Relaxed structures from a DFT study of these cases:
- Mo in place of one Ti atom in the top plane of the Ti(0001) surface
- Mo in place of one Ti atom 2.2 Å below the Ti(0001) surface
- Mo in place of one Ti atom 4.5 Å below the Ti(0001) surface

They can include metastable forms, forms that only their symmetry keeps from distorting, and reference structures, such as a clean host or a free molecule. Many lattices were held, and may come from another functional. Learned potentials proposed many of the starting structures, and made any amorphous part.

A slab (1 Mo and 41 Ti atoms), relaxed in rev-vdW-DF2 with the first 14 atoms held:
42
Lattice="7.7096 0 0 -3.8548 6.6767 0 0 0 25" pbc="T T F"
Ti 6.058 0.318 5.5
Ti 1.101 1.272 5.5
Ti 3.855 2.225 5.5
Ti -1.101 3.179 5.5
Ti 1.652 4.133 5.5
Ti 4.405 5.087 5.5
Ti -0.551 6.041 5.5
Ti 4.406 0.636 7.805
Ti -0.551 1.59 7.805
Ti 2.203 2.543 7.805
Ti 4.956 3.497 7.805
Ti 0 4.451 7.805
Ti 2.753 5.405 7.805
Ti -2.203 6.359 7.805
Ti 1.105 1.271 10.132
Ti 3.852 2.221 10.132
Ti -1.102 3.179 10.128
Ti -0.553 6.044 10.132
Ti 6.063 0.308 10.154
Ti 1.657 4.144 10.154
Ti 4.393 5.086 10.154
Ti 4.387 0.655 12.431
Ti -0.512 1.612 12.423
Ti 2.191 2.518 12.431
Ti 4.955 3.448 12.421
Ti -0.044 4.474 12.422
Ti 2.751 5.404 12.448
Ti -2.177 6.363 12.43
Ti 6.014 0.448 14.74
Ti 1.554 4.031 14.739
Ti 4.538 5.051 14.734
Ti 1.074 1.178 14.843
Ti 3.784 2.286 14.841
Ti -1.104 3.176 14.783
Ti -0.467 6.065 14.842
Mo 2.755 5.402 16.466
Ti 4.423 0.657 17.016
Ti -0.539 1.617 17.011
Ti 2.167 2.548 17.014
Ti 4.97 3.465 17.007
Ti -0.037 4.448 17.008
Ti -2.2 6.323 17.015

A slab (1 Mo and 41 Ti atoms), relaxed in rev-vdW-DF2 with the first 14 atoms held:
42
Lattice="7.7096 0 0 -3.8548 6.6767 0 0 0 25" pbc="T T F"
Ti 6.058 0.318 5.5
Ti 1.101 1.272 5.5
Ti 3.855 2.225 5.5
Ti -1.101 3.179 5.5
Ti 1.652 4.133 5.5
Ti 4.405 5.087 5.5
Ti -0.551 6.041 5.5
Ti 4.406 0.636 7.805
Ti -0.551 1.59 7.805
Ti 2.203 2.543 7.805
Ti 4.956 3.497 7.805
Ti 0 4.451 7.805
Ti 2.753 5.405 7.805
Ti -2.203 6.359 7.805
Ti 1.118 1.275 10.132
Ti 3.845 2.228 10.137
Ti -1.097 3.185 10.132
Ti -0.553 6.032 10.128
Ti 6.063 0.306 10.151
Ti 1.653 4.142 10.164
Ti 4.39 5.091 10.153
Ti 4.366 0.657 12.41
Ti -0.512 1.607 12.407
Ti 4.976 3.441 12.413
Ti -0.021 4.487 12.448
Ti -2.174 6.372 12.426
Ti 2.172 2.547 12.455
Ti 2.755 5.392 12.457
Ti 5.98 0.45 14.691
Ti 4.558 5.021 14.703
Ti 1.011 1.132 14.848
Ti 3.768 2.248 14.815
Ti -1.071 3.134 14.79
Ti 1.582 4.067 14.838
Ti -0.508 6.069 14.854
Mo 2.856 5.523 16.476
Ti 4.426 0.631 17.004
Ti -0.568 1.586 17.04
Ti 2.145 2.468 16.994
Ti 4.931 3.452 16.969
Ti -0.092 4.425 17.018
Ti -2.228 6.3 17.052

A slab (1 Mo and 41 Ti atoms), relaxed in rev-vdW-DF2 with the first 14 atoms held:
42
Lattice="7.7096 0 0 -3.8548 6.6767 0 0 0 25" pbc="T T F"
Ti 6.058 0.318 5.5
Ti 1.101 1.272 5.5
Ti 3.855 2.225 5.5
Ti -1.101 3.179 5.5
Ti 1.652 4.133 5.5
Ti 4.405 5.087 5.5
Ti -0.551 6.041 5.5
Ti 4.406 0.636 7.805
Ti -0.551 1.59 7.805
Ti 2.203 2.543 7.805
Ti 4.956 3.497 7.805
Ti 0 4.451 7.805
Ti 2.753 5.405 7.805
Ti -2.203 6.359 7.805
Ti 6.066 0.326 10.147
Ti 3.838 2.224 10.142
Ti -1.101 3.172 10.137
Ti 4.42 5.087 10.129
Ti -0.551 6.041 10.137
Ti 1.106 1.285 10.161
Ti 1.664 4.12 10.162
Ti 4.429 0.591 12.429
Ti -0.544 1.624 12.445
Ti 4.982 3.446 12.413
Ti -0.01 4.452 12.417
Ti 2.773 5.385 12.409
Ti -2.229 6.339 12.444
Ti 2.233 2.543 12.486
Mo -0.657 6.282 14.629
Ti 4.267 5.029 14.742
Ti 6.166 0.438 14.759
Ti 1.059 1.356 14.769
Ti 3.93 2.287 14.759
Ti 1.487 4.417 14.842
Ti -1.099 3.45 14.894
Ti 4.432 0.402 16.792
Ti 2.218 2.61 16.824
Ti -2.088 6.141 16.769
Ti -0.507 1.645 16.948
Ti 4.976 3.46 17.012
Ti 2.784 5.425 16.993
Ti 0.055 4.4 17.27

A slab (1 Mo and 41 Ti atoms), relaxed in rev-vdW-DF2 with the first 14 atoms held:
42
Lattice="7.7096 0 0 -3.8548 6.6767 0 0 0 25" pbc="T T F"
Ti 6.058 0.318 5.5
Ti 1.101 1.272 5.5
Ti 3.855 2.225 5.5
Ti -1.101 3.179 5.5
Ti 1.652 4.133 5.5
Ti 4.405 5.087 5.5
Ti -0.551 6.041 5.5
Ti 4.406 0.636 7.805
Ti -0.551 1.59 7.805
Ti 2.203 2.543 7.805
Ti 4.956 3.497 7.805
Ti 0 4.451 7.805
Ti 2.753 5.405 7.805
Ti -2.203 6.359 7.805
Ti 6.03 0.345 10.141
Ti 1.091 1.233 10.141
Ti 3.853 2.212 10.132
Ti -1.063 3.19 10.142
Ti 1.642 4.143 10.132
Ti 4.417 5.091 10.132
Ti -0.55 6.04 10.177
Ti -0.552 1.588 12.405
Ti 2.169 2.578 12.378
Ti 4.941 3.451 12.379
Ti 2.8 5.415 12.379
Ti 4.357 0.599 12.506
Ti -0.007 4.51 12.509
Ti -2.147 6.332 12.507
Ti 6.034 0.305 14.72
Ti 1.117 1.257 14.716
Ti 3.845 2.215 14.735
Ti -1.102 3.2 14.718
Ti 1.652 4.141 14.736
Ti 4.418 5.082 14.737
Mo -0.551 6.047 15.255
Ti -0.552 1.588 16.874
Ti 2.217 2.476 16.865
Ti 4.998 3.536 16.867
Ti 2.694 5.422 16.866
Ti 4.468 0.727 17.078
Ti 0.047 4.351 17.064
Ti -2.314 6.366 17.072

A slab (1 Mo and 41 Ti atoms), relaxed in rev-vdW-DF2 with the first 14 atoms held:
42
Lattice="7.7096 0 0 -3.8548 6.6767 0 0 0 25" pbc="T T F"
Ti 6.058 0.318 5.5
Ti 1.101 1.272 5.5
Ti 3.855 2.225 5.5
Ti -1.101 3.179 5.5
Ti 1.652 4.133 5.5
Ti 4.405 5.087 5.5
Ti -0.551 6.041 5.5
Ti 4.406 0.636 7.805
Ti -0.551 1.59 7.805
Ti 2.203 2.543 7.805
Ti 4.956 3.497 7.805
Ti 0 4.451 7.805
Ti 2.753 5.405 7.805
Ti -2.203 6.359 7.805
Ti 6.063 0.329 10.111
Ti 1.062 1.252 10.138
Ti 3.835 2.213 10.115
Ti 4.413 5.066 10.125
Ti -0.545 6.067 10.146
Ti -1.117 3.159 10.157
Ti 1.64 4.124 10.188
Ti 4.56 0.789 12.437
Ti 2.309 2.582 12.437
Ti 4.973 3.58 12.435
Ti 0.028 4.58 12.425
Ti 2.868 5.578 12.417
Ti -2.152 6.433 12.419
Mo -0.306 1.898 12.45
Ti 1.636 4.153 14.695
Ti 6.051 0.373 14.811
Ti 1.042 1.28 14.77
Ti 3.82 2.258 14.85
Ti -1.135 3.185 14.762
Ti 4.445 5.068 14.795
Ti -0.535 6.124 14.759
Ti 2.151 2.614 16.931
Ti 0.003 4.502 16.882
Ti 2.756 5.405 16.882
Ti -2.191 6.41 16.917
Ti 4.409 0.672 16.982
Ti -0.554 1.648 16.969
Ti 4.982 3.523 16.994
